Relaxed point defects in ZrGeO4 (I41/amd)

Each is one defect in a periodic cell, named by the atoms that it adds and removes. Nearby atoms may have rearranged, and its site needn't be the most stable one. Unless it was free, the lattice is the bulk crystal's, which may come from another functional.

One interstitial Ge atom (Ge13O48Zr12, charge +2), loosely relaxed in r2SCAN:
73
Lattice="6.7122 -6.7122 0 3.3561 -3.3561 9.4133 -3.3561 -10.0684 3.1378" pbc="T T T"
Zr -0.012 -1.796 0.723
Ge 3.427 -5.045 0.78
O 0.111 -3.869 1.079
O 3.188 -10.548 1.957
O 3.863 -6.314 1.994
O 3.207 -3.831 2.017
Zr 3.388 -8.496 2.286
Ge -0.047 -5.057 2.363
O 5.4 -8.887 2.611
O -1.251 -8.545 2.696
O 1.308 -8.322 2.729
Ge 5.869 -6.239 2.668
O 1.223 -1.743 2.695
O 1.192 -11.847 3.572
O -1.296 -11.664 3.58
O 5.406 -11.702 3.602
O 1.245 -5.144 3.568
Zr 3.233 -11.706 3.796
Ge 6.593 -8.254 3.846
Ge 0.026 -8.533 3.88
Zr 3.351 -4.996 3.954
O 3.252 -16.394 4.182
O 3.42 -13.815 4.232
O 3.507 -7.154 4.211
O 3.319 -9.693 4.285
O -0.358 -7.153 5.023
O 6.662 -9.596 5.079
O 0.102 -9.671 5.19
O 6.818 -7.148 5.254
Zr 6.786 -11.587 5.441
Ge 4.576 -13.885 5.504
Zr -0.093 -11.799 5.493
Ge 3.397 -8.389 5.466
O 2.054 -11.736 5.79
O 2.092 -5.12 5.814
O 4.606 -5.057 5.822
O 4.578 -12.092 5.933
O 4.646 -15.153 6.681
O 2.106 -14.799 6.694
O 4.626 -8.462 6.716
O 2.101 -8.3 6.651
Ge 3.357 -5.095 7.047
Ge 3.186 -11.772 7.095
Zr 0.11 -8.494 7.149
Zr 6.729 -8.388 7.052
O 6.681 -13.067 7.336
O 6.726 -10.526 7.349
O -0.034 -13.03 7.417
O 0.007 -10.536 7.431
O 3.324 -3.835 8.245
O 3.369 -13.016 8.306
O 3.323 -10.491 8.252
O 3.411 -6.356 8.262
Ge 6.679 -11.803 8.568
Zr 3.418 -8.429 8.644
Zr 3.347 -15.108 8.671
Ge -0.018 -11.792 8.656
O 5.461 -15.169 8.946
O 5.49 -8.583 9.023
O 1.292 -8.421 8.983
O 7.993 -8.255 8.952
O 7.958 -11.866 9.772
O 1.273 -11.797 9.839
O 5.457 -11.695 9.835
O 5.454 -18.555 9.875
Ge 6.707 -15.183 10.17
Zr 3.353 -11.757 10.199
O 3.431 -13.856 10.546
O 3.221 -16.375 10.567
O 3.278 -9.704 10.581
O 6.734 -16.416 11.402
Zr 6.707 -18.542 11.779
Ge 3.296 -15.114 11.761

One interstitial Ge atom (Ge13O48Zr12, charge +3, atomic moments summing to 0.8 μB), loosely relaxed in r2SCAN:
73
Lattice="6.7122 -6.7122 0 3.3561 -3.3561 9.4133 -3.3561 -10.0684 3.1378" pbc="T T T"
Zr 0.022 -1.783 0.696
Ge 3.4 -5.009 0.772
O 0.029 -3.837 1.135
O 3.274 -10.529 1.963
O 3.838 -6.302 1.967
O 3.189 -3.822 2.027
Zr 3.329 -8.485 2.301
Ge -0.052 -5.083 2.375
Ge 5.73 -6.243 2.576
O -1.267 -8.551 2.691
O 5.442 -8.508 2.677
O 1.285 -8.314 2.72
O 1.253 -1.715 2.674
O 1.218 -11.852 3.55
O -1.268 -11.689 3.561
O 5.417 -11.684 3.626
O 1.238 -5.172 3.582
Zr 3.258 -11.706 3.8
Ge 0.007 -8.543 3.874
Ge 6.744 -8.415 3.919
Zr 3.319 -4.989 3.976
O 3.267 -16.418 4.193
O 3.4 -13.832 4.23
O 3.452 -7.133 4.208
O 3.351 -9.671 4.262
O -0.38 -7.175 5.027
O 6.732 -9.675 5.14
O 6.704 -7.15 5.14
O 0.12 -9.677 5.178
Ge 4.548 -13.915 5.508
Zr -0.039 -11.794 5.475
Zr 6.799 -11.685 5.494
Ge 3.398 -8.375 5.46
O 2.076 -11.726 5.781
O 2.101 -5.136 5.835
O 4.612 -5.04 5.815
O 4.58 -12.121 5.938
O 4.648 -15.162 6.697
O 2.084 -14.833 6.68
O 4.63 -8.474 6.705
O 2.107 -8.303 6.655
Ge 3.201 -11.764 7.095
Zr 0.111 -8.505 7.148
Zr 6.711 -8.407 7.075
Ge 3.38 -5.091 7.052
O 6.699 -13.073 7.348
O -0.046 -13.024 7.418
O 0.015 -10.542 7.413
O 6.727 -10.542 7.38
O 3.309 -3.825 8.245
O 3.335 -13.024 8.295
O 3.333 -10.493 8.258
O 3.438 -6.354 8.266
Zr 3.35 -15.11 8.635
Ge 6.701 -11.817 8.597
Zr 3.394 -8.426 8.645
Ge -0.019 -11.783 8.653
O 5.46 -15.178 8.954
O 5.471 -8.55 9.017
O 1.287 -8.433 8.976
O 7.984 -8.269 8.955
O 7.967 -11.885 9.815
O 1.258 -11.788 9.848
O 5.457 -11.713 9.845
O 5.431 -18.498 9.853
Ge 6.712 -15.173 10.172
Zr 3.34 -11.767 10.191
O 3.254 -16.389 10.524
O 3.439 -13.863 10.534
O 3.288 -9.702 10.571
O 6.742 -16.4 11.411
Ge 3.322 -15.133 11.735
Zr 6.701 -18.521 11.761

One interstitial Ge atom (Ge13O48Zr12, charge +1, atomic moments summing to 0.8 μB), loosely relaxed in r2SCAN:
73
Lattice="6.7122 -6.7122 0 3.3561 -3.3561 9.4133 -3.3561 -10.0684 3.1378" pbc="T T T"
Zr -0.011 -1.793 0.713
Ge 3.425 -5.067 0.785
O 0.134 -3.865 1.061
O 3.179 -10.536 1.954
O 3.821 -6.322 2.007
O 3.213 -3.838 2.014
Zr 3.375 -8.473 2.312
Ge -0.011 -5.058 2.338
O 5.396 -8.887 2.618
O -1.246 -8.563 2.671
Ge 6.038 -6.235 2.715
O 1.236 -1.766 2.688
O 1.28 -8.267 2.757
O 5.434 -11.686 3.547
O 1.217 -11.862 3.583
O -1.286 -11.678 3.574
O 1.258 -5.183 3.56
Zr 3.285 -11.716 3.819
Ge 6.605 -8.291 3.849
Ge -0.024 -8.467 3.909
Zr 3.364 -5.019 3.941
O 3.24 -16.408 4.165
O 3.509 -13.816 4.203
O 3.262 -9.665 4.248
O 3.533 -7.151 4.236
O 6.717 -9.612 5.082
O -0.443 -7.165 5.106
O 0.119 -9.676 5.161
O 6.749 -7.174 5.274
Zr 6.747 -11.618 5.431
Zr -0.061 -11.803 5.488
Ge 3.382 -8.406 5.468
Ge 4.393 -13.855 5.733
O 2.062 -11.793 5.815
O 4.601 -11.64 5.82
O 2.082 -5.152 5.812
O 4.609 -5.036 5.828
O 4.591 -15.423 6.624
O 2.078 -8.296 6.642
O 2.126 -14.814 6.699
O 4.612 -8.493 6.721
Ge 3.343 -5.085 7.04
Ge 3.282 -11.758 7.062
Zr 0.066 -8.509 7.105
Zr 6.731 -8.407 7.057
O 6.573 -13.068 7.348
O -0.05 -13.049 7.421
O 0.026 -10.548 7.419
O 6.786 -10.531 7.364
O 3.413 -6.355 8.248
O 3.312 -3.826 8.241
O 3.43 -13 8.316
O 3.262 -10.496 8.265
Ge 6.673 -11.803 8.579
Zr 3.405 -8.44 8.632
Zr 3.347 -15.126 8.683
Ge -0.01 -11.801 8.65
O 5.455 -15.176 8.928
O 5.489 -8.587 9.015
O 1.276 -8.395 8.96
O 7.992 -8.267 8.956
O 7.958 -11.899 9.771
O 1.273 -11.821 9.839
O 5.457 -18.508 9.869
O 5.459 -11.659 9.853
Ge 6.704 -15.159 10.159
Zr 3.35 -11.759 10.196
O 3.45 -13.865 10.547
O 3.244 -16.377 10.573
O 3.278 -9.698 10.555
O 6.74 -16.402 11.382
Zr 6.717 -18.515 11.791
Ge 3.325 -15.115 11.773

O in place of one Zr atom (Ge12O49Zr11, charge +2, atomic moments summing to 3.4 μB), loosely relaxed in r2SCAN:
72
Lattice="6.7122 -6.7122 0 3.3561 -3.3561 9.4133 -3.3561 -10.0684 3.1378" pbc="T T T"
Ge 3.36 -5.03 0.775
Zr -0.017 -1.718 0.773
O -0.01 -3.793 1.153
O 3.335 -10.403 1.899
O 3.363 -6.29 2.001
O 3.314 -3.776 2.008
Zr 3.338 -8.402 2.232
Ge 0.054 -5.054 2.355
O 5.406 -8.489 2.707
O 1.244 -8.405 2.652
O -1.31 -8.32 2.748
O 1.219 -1.664 2.682
O -1.279 -11.709 3.547
O 5.418 -11.884 3.588
O 1.291 -5.035 3.576
O 1.175 -12.007 3.688
Ge 0.013 -8.387 3.906
Ge 6.671 -8.399 3.913
Zr 3.383 -5.063 3.9
O 3.357 -16.393 4.243
O 3.341 -13.801 4.187
O 3.381 -7.263 4.207
O 3.048 -9.725 4.36
O 2.948 -11.086 4.585
O 0.02 -9.656 5.114
O 6.726 -9.677 5.108
O 0.014 -7.105 5.103
O 6.694 -7.13 5.118
Ge 3.369 -15.142 5.457
Zr -0.104 -11.748 5.485
Zr 6.808 -11.747 5.534
Ge 3.342 -8.339 5.562
O 2.202 -11.316 5.839
O 2.181 -5.108 5.802
O 4.658 -5.102 5.809
O 4.878 -11.737 6.105
O 2.101 -15.094 6.65
O 4.636 -15.067 6.649
O 4.635 -8.51 6.702
O 2.093 -8.336 6.758
Ge 3.415 -5.113 7.045
Ge 3.514 -11.722 7.102
Zr 0.006 -8.381 7.062
Zr 6.718 -8.382 7.051
O 0.075 -13.006 7.368
O 6.87 -13.023 7.434
O 0.041 -10.496 7.377
O 6.929 -10.447 7.406
O 3.249 -13.023 8.236
O 3.355 -3.837 8.247
O 3.299 -10.494 8.326
O 3.405 -6.346 8.289
Zr 3.374 -15.107 8.604
Ge 0.065 -11.75 8.601
Ge 6.759 -11.72 8.595
Zr 3.34 -8.42 8.677
O 5.453 -15.067 8.913
O 1.262 -8.457 9.006
O 5.463 -8.419 8.962
O 8.015 -8.376 9.005
O 5.478 -18.42 9.807
O 5.439 -11.686 9.752
O 7.989 -11.695 9.843
O 1.273 -11.839 9.866
Ge 6.681 -15.034 10.18
Zr 3.353 -11.759 10.195
O 3.347 -16.372 10.532
O 3.417 -13.849 10.555
O 3.344 -9.677 10.577
O 6.407 -16.551 11.103
Zr 6.716 -18.594 11.72
Ge 3.377 -15.123 11.765

O in place of one Zr atom (Ge12O49Zr11, charge +4), loosely relaxed in r2SCAN:
72
Lattice="6.7122 -6.7122 0 3.3561 -3.3561 9.4133 -3.3561 -10.0684 3.1378" pbc="T T T"
Ge 3.356 -5.013 0.772
Zr -0.012 -1.717 0.75
O 0.013 -3.791 1.142
O 3.264 -10.379 1.85
O 3.379 -6.267 2.002
O 3.336 -3.742 1.984
Zr 3.347 -8.347 2.219
Ge -0.001 -5.034 2.385
O 5.389 -8.497 2.691
O -1.254 -8.395 2.712
O 1.278 -8.434 2.686
O 1.205 -1.669 2.67
O -1.224 -11.708 3.545
O 1.327 -5.04 3.542
O 1.2 -11.939 3.73
O 5.493 -11.801 3.661
Ge 0.021 -8.399 3.918
Ge 6.652 -8.389 3.895
Zr 3.402 -5.061 3.917
O 3.431 -13.852 4.16
O 3.38 -7.302 4.197
O 3.332 -16.419 4.274
O 3.095 -9.82 4.363
O 2.921 -11.128 4.586
O 0.026 -9.666 5.133
O 6.75 -9.674 5.091
O 0.051 -7.14 5.133
O 6.667 -7.136 5.118
Ge 3.367 -15.093 5.431
Zr 6.817 -11.775 5.455
Zr -0.125 -11.74 5.524
Ge 3.312 -8.336 5.579
O 2.175 -5.108 5.803
O 4.661 -5.099 5.814
O 2.191 -11.312 5.858
O 4.844 -11.62 6.055
O 2.104 -15.079 6.652
O 4.62 -15.104 6.663
O 4.619 -8.523 6.694
O 2.073 -8.351 6.771
Zr 6.694 -8.36 7.049
Ge 3.414 -5.075 7.049
Ge 3.505 -11.707 7.117
Zr -0.021 -8.401 7.065
O 0.075 -13.013 7.366
O 6.752 -13.03 7.415
O 0.025 -10.501 7.406
O 6.869 -10.452 7.391
O 3.284 -13.019 8.228
O 3.29 -10.481 8.338
O 3.403 -6.333 8.275
O 3.382 -3.819 8.269
Zr 3.381 -15.112 8.584
Ge 0.041 -11.772 8.615
Ge 6.733 -11.734 8.584
Zr 3.35 -8.396 8.688
O 5.455 -15.09 8.919
O 1.264 -8.417 9.031
O 5.461 -8.403 8.956
O 7.991 -8.402 8.977
O 5.421 -18.544 9.772
O 5.43 -11.652 9.762
O 7.981 -11.71 9.814
O 1.265 -11.836 9.862
Ge 6.669 -15.107 10.212
Zr 3.334 -11.751 10.212
O 3.381 -16.362 10.544
O 3.455 -13.84 10.537
O 3.343 -9.667 10.592
O 6.461 -16.585 11.109
Zr 6.731 -18.529 11.767
Ge 3.421 -15.093 11.754

O in place of one Zr atom (Ge12O49Zr11, charge -2), loosely relaxed in r2SCAN:
72
Lattice="6.7122 -6.7122 0 3.3561 -3.3561 9.4133 -3.3561 -10.0684 3.1378" pbc="T T T"
Ge 3.344 -5.073 0.796
Zr 0.013 -1.648 0.773
O 0.003 -3.729 1.142
O 3.343 -10.321 1.696
O 3.396 -6.314 2.03
O 3.328 -3.796 2.008
Zr 3.351 -8.456 2.397
Ge -0.064 -5.006 2.382
O -1.292 -8.351 2.698
O 1.231 -8.319 2.692
O 5.464 -8.306 2.659
O 1.226 -1.628 2.662
O 1.294 -5.064 3.515
O 5.474 -11.756 3.644
O -1.096 -11.73 3.592
O 1.366 -12.044 3.773
O 2.784 -12.294 3.927
Ge -0.022 -8.403 3.919
Ge 6.691 -8.356 3.909
Zr 3.31 -5.042 3.928
O 3.019 -13.743 4.074
O 3.388 -16.183 4.249
O 3.3 -9.595 4.174
O 3.418 -7.053 4.355
O 0.027 -9.685 5.127
O 6.687 -9.623 5.117
O 6.71 -7.081 5.111
O 0.027 -7.16 5.156
Zr 6.618 -11.752 5.438
Ge 3.296 -14.946 5.482
Ge 3.356 -8.436 5.452
Zr -0.018 -11.775 5.599
O 2.071 -5.043 5.852
O 4.654 -4.972 5.884
O 4.724 -11.886 6.071
O 1.838 -11.76 6.299
O 4.604 -14.965 6.638
O 2.078 -14.966 6.722
O 2.109 -8.418 6.705
O 4.619 -8.405 6.699
Ge 3.361 -11.746 7.09
Zr 0.022 -8.37 7.056
Zr 6.697 -8.438 7.052
Ge 3.347 -5.036 7.05
O -0.213 -13.03 7.43
O 6.714 -10.485 7.399
O 6.824 -13.04 7.464
O -0.2 -10.449 7.474
O 3.394 -10.463 8.306
O 3.409 -6.289 8.283
O 3.428 -3.796 8.304
O 3.407 -12.99 8.366
Zr 3.388 -15.052 8.631
Ge -0.021 -11.76 8.624
Ge 6.734 -11.74 8.63
Zr 3.347 -8.395 8.624
O 5.449 -15.06 8.914
O 1.279 -8.408 8.939
O 5.441 -8.375 8.986
O 7.938 -8.448 8.954
O 5.42 -18.648 9.823
O 1.296 -11.889 9.773
O 5.458 -11.611 9.825
O 8.05 -11.632 9.79
Ge 6.718 -15.098 10.163
Zr 3.386 -11.701 10.199
O 3.443 -16.388 10.543
O 3.309 -9.611 10.538
O 3.523 -13.844 10.636
O 6.653 -16.593 11
Zr 6.683 -18.465 11.655
Ge 3.497 -15.163 11.777

O in place of one Zr atom (Ge12O49Zr11, charge -4), loosely relaxed in r2SCAN:
72
Lattice="6.7122 -6.7122 0 3.3561 -3.3561 9.4133 -3.3561 -10.0684 3.1378" pbc="T T T"
Ge 3.31 -5.077 0.806
Zr -0.02 -1.682 0.795
O -0.012 -3.792 1.112
O 3.293 -10.274 1.668
O 3.355 -6.321 2.04
O 3.242 -3.81 2.015
Ge -0.051 -5.056 2.341
Zr 3.329 -8.46 2.428
O -1.276 -8.42 2.684
O 1.217 -8.307 2.704
O 5.435 -8.324 2.735
O 1.25 -1.75 2.694
O 5.04 -12.15 3.027
O -1.356 -11.758 3.488
O 1.219 -5.213 3.557
O 1.177 -11.773 3.682
O 5.621 -10.939 3.783
Ge -0.036 -8.365 3.932
Ge 6.714 -8.398 3.926
Zr 3.313 -5.036 3.934
O 3.263 -13.92 4.194
O 3.223 -9.583 4.197
O 3.387 -16.443 4.364
O 3.385 -7.042 4.388
O 6.702 -7.108 5.13
O -0.074 -9.631 5.155
O 6.826 -9.59 5.216
O -0.048 -7.112 5.166
Zr 0.035 -11.759 5.444
Ge 3.313 -15.071 5.473
Zr 6.675 -11.7 5.537
Ge 3.32 -8.432 5.473
O 2.078 -5.028 5.858
O 4.627 -4.978 5.888
O 4.768 -11.844 6.073
O 1.861 -11.788 6.183
O 2.063 -15.074 6.729
O 4.579 -15.069 6.716
O 2.061 -8.418 6.715
O 4.608 -8.436 6.692
Ge 3.347 -11.777 7.023
Zr -0.04 -8.4 7.099
Zr 6.718 -8.39 7.078
Ge 3.341 -5.011 7.078
O -0.152 -13.054 7.447
O 6.749 -10.491 7.438
O 6.821 -13.053 7.499
O -0.164 -10.466 7.468
O 3.343 -10.489 8.243
O 3.308 -6.321 8.246
O 3.383 -13.015 8.304
O 3.329 -3.762 8.304
Zr 3.368 -15.08 8.643
Ge -0.044 -11.768 8.636
Zr 3.323 -8.427 8.612
Ge 6.711 -11.755 8.666
O 5.441 -15.073 8.971
O 1.259 -8.46 9.002
O 7.918 -8.456 8.995
O 5.426 -8.384 8.972
O 1.283 -11.831 9.776
O 5.402 -11.614 9.806
O 7.995 -11.641 9.844
O 5.41 -18.601 9.852
Ge 6.703 -15.118 10.248
Zr 3.344 -11.743 10.165
O 3.428 -9.656 10.481
O 3.354 -16.366 10.556
O 3.402 -13.842 10.573
O 6.534 -16.6 11.073
Zr 6.675 -18.411 11.833
Ge 3.39 -15.108 11.809

O in place of one Zr atom (Ge12O49Zr11, charge -6), loosely relaxed in r2SCAN:
72
Lattice="6.7122 -6.7122 0 3.3561 -3.3561 9.4133 -3.3561 -10.0684 3.1378" pbc="T T T"
Zr -0.109 -1.682 0.712
Ge 3.399 -5.041 0.752
O -0.112 -3.812 1.068
O 3.422 -10.315 1.638
O 3.513 -6.301 1.962
O 3.439 -3.758 1.956
Zr 3.391 -8.442 2.285
Ge -0.065 -5.027 2.364
O -1.23 -8.526 2.644
O 1.289 -1.808 2.58
O 5.486 -8.44 2.672
O 1.269 -8.273 2.666
O 1.407 -5.136 3.302
O -1.454 -11.817 3.356
O 1.098 -11.703 3.696
O 5.584 -11.691 3.732
Ge 0.009 -8.388 3.879
Ge 6.793 -8.388 3.851
Zr 3.355 -5.014 3.879
O 3.446 -14.024 3.998
O 3.332 -9.523 4.06
O 2.949 -3.046 4.328
O 3.346 -16.503 4.415
O 3.466 -7.015 4.365
O 6.682 -7.091 5.034
O -0.025 -9.643 5.116
O 6.739 -9.632 5.104
O -0.006 -7.131 5.116
O 3.311 -11.931 5.333
Ge 3.359 -15.013 5.393
Ge 3.418 -8.454 5.402
Zr 0.056 -11.751 5.496
Zr 6.64 -11.74 5.509
O 2.034 -5.12 5.739
O 4.605 -4.937 5.862
O 2.13 -8.523 6.626
O 2.112 -14.979 6.671
O 4.606 -14.943 6.653
O 4.674 -8.474 6.666
Ge 3.347 -11.751 6.999
O 5.257 -11.732 7.002
O 1.439 -11.623 7.019
Zr -0.004 -8.399 7.031
Zr 6.841 -8.401 6.988
Ge 3.259 -5.038 7.001
O -0.559 -10.381 7.43
O 7.174 -10.378 7.441
O 7.142 -13.141 7.511
O 3.299 -6.365 8.147
O 3.278 -3.774 8.219
O 3.338 -13 8.332
O 3.392 -10.478 8.314
Ge 0.126 -11.705 8.427
Ge 6.58 -11.732 8.451
Zr 3.364 -15.032 8.592
Zr 3.329 -8.455 8.582
O 5.428 -14.966 8.921
O 1.247 -8.603 8.881
O 7.981 -8.306 8.919
O 5.445 -8.417 8.997
O 5.503 -18.441 9.709
O 7.925 -11.665 9.729
O 1.279 -11.83 9.782
O 5.433 -11.62 9.802
Ge 6.713 -15.105 10.136
Zr 3.359 -11.747 10.14
O 3.394 -16.358 10.499
O 3.433 -13.848 10.56
O 3.215 -9.663 10.56
O 6.701 -16.5 11.106
Zr 6.722 -18.413 11.652
Ge 3.344 -15.125 11.782

O in place of one Zr atom (Ge12O49Zr11, charge +3, atomic moments summing to 2.4 μB), loosely relaxed in r2SCAN:
72
Lattice="6.7122 -6.7122 0 3.3561 -3.3561 9.4133 -3.3561 -10.0684 3.1378" pbc="T T T"
Ge 3.366 -5.026 0.762
Zr -0.019 -1.712 0.753
O 0.079 -3.78 1.134
O 3.243 -10.391 1.922
O 3.385 -6.266 2.003
O 3.359 -3.729 1.956
Zr 3.329 -8.384 2.212
Ge 0.06 -5.02 2.366
O 5.394 -8.478 2.662
O 1.238 -8.4 2.665
O 1.206 -1.639 2.684
O -1.32 -8.328 2.773
O -1.251 -11.7 3.569
O 5.487 -11.517 3.637
O 1.325 -5.086 3.564
O 1.217 -12.083 3.67
Ge 0.011 -8.39 3.92
Ge 6.634 -8.402 3.89
Zr 3.413 -5.067 3.897
O 3.331 -16.389 4.231
O 3.484 -13.81 4.152
O 3.391 -7.28 4.194
O 3.077 -9.77 4.415
O 3.035 -11.09 4.681
O 6.687 -9.727 5.035
O 0.064 -9.674 5.117
O 6.665 -7.165 5.125
O 0.014 -7.129 5.13
Ge 3.395 -15.131 5.438
Zr 6.838 -11.775 5.514
Zr -0.134 -11.73 5.525
Ge 3.339 -8.312 5.579
O 2.184 -5.129 5.803
O 4.666 -5.109 5.792
O 2.199 -11.319 5.872
O 4.802 -11.871 6.032
O 2.119 -15.047 6.628
O 4.643 -15.139 6.658
O 4.632 -8.543 6.701
O 2.09 -8.303 6.773
Ge 3.429 -5.109 7.036
Ge 3.488 -11.739 7.139
Zr 0.004 -8.395 7.074
Zr 6.709 -8.388 7.054
O 0.052 -13.015 7.363
O 6.746 -13.013 7.42
O 0.049 -10.504 7.393
O 6.866 -10.466 7.355
O 3.363 -3.841 8.241
O 3.268 -13.035 8.271
O 3.323 -10.491 8.341
O 3.433 -6.343 8.276
Zr 3.387 -15.13 8.593
Ge 0.049 -11.77 8.611
Ge 6.728 -11.703 8.586
Zr 3.344 -8.407 8.684
O 5.449 -15.094 8.926
O 1.257 -8.391 9.016
O 5.464 -8.442 8.958
O 7.996 -8.386 8.973
O 5.457 -18.453 9.797
O 7.978 -11.729 9.808
O 5.427 -11.639 9.765
O 1.272 -11.852 9.864
Ge 6.673 -15.015 10.196
Zr 3.348 -11.751 10.219
O 3.334 -16.381 10.53
O 3.422 -13.849 10.568
O 3.256 -9.662 10.611
O 6.418 -16.54 11.115
Zr 6.702 -18.59 11.711
Ge 3.353 -15.132 11.752

O in place of one Zr atom (Ge12O49Zr11, charge +1, atomic moments summing to 2.6 μB), loosely relaxed in r2SCAN:
72
Lattice="6.7122 -6.7122 0 3.3561 -3.3561 9.4133 -3.3561 -10.0684 3.1378" pbc="T T T"
Ge 3.367 -5.03 0.774
Zr -0.025 -1.723 0.778
O -0.001 -3.801 1.152
O 3.284 -10.379 1.868
O 3.382 -6.293 1.996
O 3.332 -3.773 2.002
Zr 3.343 -8.4 2.231
Ge -0.021 -5.052 2.397
O 5.406 -8.49 2.705
O -1.264 -8.4 2.716
O 1.264 -8.401 2.661
O 1.223 -1.671 2.684
O -1.291 -11.728 3.537
O 1.313 -5.047 3.541
O 5.442 -11.765 3.648
O 1.156 -11.959 3.681
Ge 0.025 -8.396 3.909
Ge 6.67 -8.404 3.911
Zr 3.38 -5.062 3.893
O 3.377 -13.821 4.153
O 3.391 -7.268 4.215
O 3.357 -16.402 4.268
O 3.093 -9.738 4.361
O 2.961 -11.102 4.584
O 0.013 -9.674 5.112
O 6.765 -9.664 5.121
O 0.068 -7.149 5.136
O 6.68 -7.13 5.112
Ge 3.386 -15.08 5.429
Zr -0.104 -11.751 5.481
Zr 6.764 -11.767 5.479
Ge 3.345 -8.349 5.569
O 2.2 -11.32 5.836
O 2.162 -5.095 5.787
O 4.647 -5.1 5.813
O 4.874 -11.748 6.142
O 2.112 -15.084 6.641
O 4.635 -15.074 6.658
O 4.641 -8.508 6.707
O 2.101 -8.362 6.767
Zr 6.728 -8.395 7.048
Ge 3.389 -5.094 7.039
Ge 3.499 -11.716 7.113
Zr 0.004 -8.385 7.056
O 0.085 -13.004 7.369
O 6.864 -13.039 7.437
O 0.047 -10.502 7.379
O 6.915 -10.453 7.394
O 3.234 -13.02 8.241
O 3.282 -10.487 8.334
O 3.382 -6.338 8.278
O 3.348 -3.832 8.257
Zr 3.367 -15.113 8.587
Ge 0.068 -11.752 8.607
Ge 6.747 -11.724 8.579
Zr 3.341 -8.414 8.697
O 5.445 -15.09 8.914
O 1.256 -8.446 9.01
O 5.462 -8.42 8.968
O 8.003 -8.393 8.985
O 5.431 -11.667 9.742
O 5.483 -18.415 9.811
O 7.979 -11.697 9.832
O 1.271 -11.829 9.874
Ge 6.671 -15.031 10.179
Zr 3.351 -11.751 10.206
O 3.35 -16.376 10.531
O 3.415 -13.853 10.536
O 3.322 -9.668 10.588
O 6.444 -16.544 11.114
Zr 6.73 -18.574 11.765
Ge 3.363 -15.117 11.753

O in place of one Zr atom (Ge12O49Zr11, charge -1, atomic moments summing to 0.8 μB), loosely relaxed in r2SCAN:
72
Lattice="6.7122 -6.7122 0 3.3561 -3.3561 9.4133 -3.3561 -10.0684 3.1378" pbc="T T T"
Ge 3.333 -5.068 0.796
Zr 0.025 -1.61 0.778
O -0.038 -3.707 1.144
O 3.4 -10.35 1.727
O 3.354 -6.307 2.037
O 3.294 -3.805 2.025
Ge -0.018 -4.983 2.336
Zr 3.364 -8.455 2.38
O 1.244 -8.36 2.703
O -1.288 -8.332 2.69
O 5.469 -8.284 2.663
O 1.228 -1.631 2.662
O 5.419 -11.876 3.597
O -1.089 -11.722 3.598
O 1.219 -5.036 3.57
O 1.357 -12.055 3.78
O 2.767 -12.305 3.937
Ge -0.026 -8.4 3.914
Ge 6.697 -8.356 3.911
Zr 3.313 -5.051 3.929
O 2.998 -13.735 4.071
O 3.385 -16.168 4.243
O 3.394 -9.629 4.174
O 3.368 -7.077 4.333
O 0.02 -9.663 5.138
O 6.643 -9.655 5.094
O -0.017 -7.115 5.122
O 6.726 -7.096 5.125
Ge 3.37 -8.443 5.445
Ge 3.284 -14.937 5.48
Zr 6.668 -11.738 5.548
Zr -0.011 -11.771 5.604
O 2.095 -5.042 5.865
O 4.659 -4.999 5.869
O 4.73 -11.832 6.047
O 1.854 -11.753 6.278
O 4.596 -14.946 6.634
O 2.066 -14.983 6.722
O 2.104 -8.421 6.678
O 4.616 -8.393 6.7
Zr 0.013 -8.378 7.047
Ge 3.366 -11.74 7.086
Zr 6.695 -8.42 7.06
Ge 3.378 -5.037 7.061
O -0.199 -13.037 7.427
O 6.73 -10.484 7.416
O 6.829 -13.021 7.453
O -0.192 -10.453 7.47
O 3.406 -10.467 8.314
O 3.41 -6.285 8.297
O 3.437 -3.79 8.306
O 3.411 -12.99 8.358
Zr 3.392 -15.057 8.628
Ge -0.022 -11.765 8.622
Ge 6.746 -11.741 8.65
Zr 3.34 -8.394 8.596
O 5.457 -15.049 8.902
O 1.277 -8.411 8.915
O 5.428 -8.37 8.988
O 7.927 -8.446 8.952
O 5.414 -18.645 9.82
O 1.293 -11.884 9.772
O 5.465 -11.646 9.838
O 8.05 -11.623 9.813
Ge 6.722 -15.103 10.15
Zr 3.383 -11.723 10.199
O 3.448 -16.385 10.544
O 3.317 -9.611 10.546
O 3.525 -13.85 10.627
O 6.657 -16.582 11.011
Zr 6.677 -18.456 11.651
Ge 3.5 -15.162 11.779
